Relaxed crystal structures

NaCu3Zr2O6 (C2/m), relaxed in r2SCAN:
{"group": "C2/m", "cell": {"a": 5.739, "b": 9.96, "c": 6.085, "beta": 108.48}, "sites": [["Na", "2a", 0, 0, 0], ["Zr", "4g", 0, 0.3336, 0], ["Cu", "2d", 0.5, 0, 0.5], ["Cu", "4h", 0.5, 0.3134, 0.5], ["O", "4i", 0.4351, 0, 0.1871], ["O", "8j", 0.377, 0.3144, 0.1856]]}

Zr3MoSi4O16 (Pmm2), relaxed in r2SCAN:
{"group": "Pmm2", "cell": {"a": 6.583, "b": 13.159, "c": 6.001}, "sites": [["Zr", "1a", 0, 0, 0], ["Zr", "1b", 0, 0.5, 0.0022], ["Zr", "2g", 0, 0.2484, 0.249], ["Zr", "2h", 0.5, 0.2508, 0.4967], ["Mo", "1c", 0.5, 0, 0.7197], ["Mo", "1d", 0.5, 0.5, 0.7776], ["Si", "1a", 0, 0, 0.5028], ["Si", "1b", 0, 0.5, 0.5054], ["Si", "1c", 0.5, 0, 0.242], ["Si", "1d", 0.5, 0.5, 0.2556], ["Si", "2g", 0, 0.2504, 0.7489], ["Si", "2h", 0.5, 0.2461, 0.9939], ["O", "2e", 0.1839, 0, 0.6832], ["O", "2e", 0.311, 0, 0.0761], ["O", "2f", 0.1886, 0.5, 0.6844], ["O", "2f", 0.321, 0.5, 0.0654], ["O", "2g", 0, 0.0927, 0.3242], ["O", "2g", 0, 0.1588, 0.9288], ["O", "2g", 0, 0.3432, 0.9282], ["O", "2g", 0, 0.4086, 0.3228], ["O", "2h", 0.5, 0.0898, 0.4315], ["O", "2h", 0.5, 0.1532, 0.8134], ["O", "2h", 0.5, 0.3397, 0.8154], ["O", "2h", 0.5, 0.4058, 0.4226], ["O", "4i", 0.1844, 0.2506, 0.5694], ["O", "4i", 0.316, 0.247, 0.1746]]}

Tl4Zr2Si3O12 (R-3c), relaxed in r2SCAN:
{"group": "R-3c", "cell": {"a": 9.499, "c": 23.562}, "sites": [["Tl", "6b", 0, 0, 0], ["Tl", "18e", 0.6501, 0, 0.25], ["Zr", "12c", 0, 0, 0.1529], ["Si", "18e", 0.2954, 0, 0.25], ["O", "36f", 0.1753, -0.0259, 0.1959], ["O", "36f", 0.1895, 0.177, 0.0961]]}

TiO2 (I41/amd), relaxed in r2SCAN:
{"group": "I4_1/amd", "origin": 1, "cell": {"a": 3.778, "c": 9.582}, "sites": [["Ti", "4a", 0, 0, 0], ["O", "8e", 0, 0, 0.2073]]}

Ba3CuScZrO7 (P4/nmm), relaxed in r2SCAN:
{"group": "P4/nmm", "origin": 2, "cell": {"a": 5.9, "c": 12.153}, "sites": [["Ba", "2b", 0.75, 0.25, 0.5], ["Ba", "4f", 0.75, 0.25, 0.1757], ["Cu", "2c", 0.25, 0.25, 0.0006], ["Zr", "2c", 0.25, 0.25, 0.3317], ["Sc", "2c", 0.25, 0.25, 0.6721], ["O", "2c", 0.25, 0.25, 0.1478], ["O", "2c", 0.25, 0.25, 0.4996], ["O", "2c", 0.25, 0.25, 0.8543], ["O", "8j", 0.4995, 0.4995, 0.3233]]}

LiCu3Zr2O6 (C2/m), relaxed in r2SCAN:
{"group": "C2/m", "cell": {"a": 5.605, "b": 9.694, "c": 6.04, "beta": 108.07}, "sites": [["Li", "2a", 0, 0, 0], ["Zr", "4g", 0, 0.3332, 0], ["Cu", "2d", 0.5, 0, 0.5], ["Cu", "4h", 0.5, 0.3274, 0.5], ["O", "4i", 0.4131, 0, 0.1837], ["O", "8j", 0.3859, 0.3253, 0.1829]]}

KCu3Zr2O6 (C2/m), relaxed in r2SCAN:
{"group": "C2/m", "cell": {"a": 5.906, "b": 10.287, "c": 6.141, "beta": 108.44}, "sites": [["K", "2a", 0, 0, 0], ["Zr", "4g", 0, 0.334, 0], ["Cu", "2d", 0.5, 0, 0.5], ["Cu", "4h", 0.5, 0.2939, 0.5], ["O", "4i", 0.4711, 0, 0.195], ["O", "8j", 0.3612, 0.2969, 0.1911]]}

KCu3Zr2O6 (C2/m), relaxed in HSEsol:
{"group": "C2/m", "cell": {"a": 5.858, "b": 10.199, "c": 6.092, "beta": 108.32}, "sites": [["K", "2a", 0, 0, 0], ["Zr", "4g", 0, 0.3339, 0], ["Cu", "2d", 0.5, 0, 0.5], ["Cu", "4h", 0.5, 0.2969, 0.5], ["O", "4i", 0.4702, 0, 0.1942], ["O", "8j", 0.3606, 0.2971, 0.1905]]}
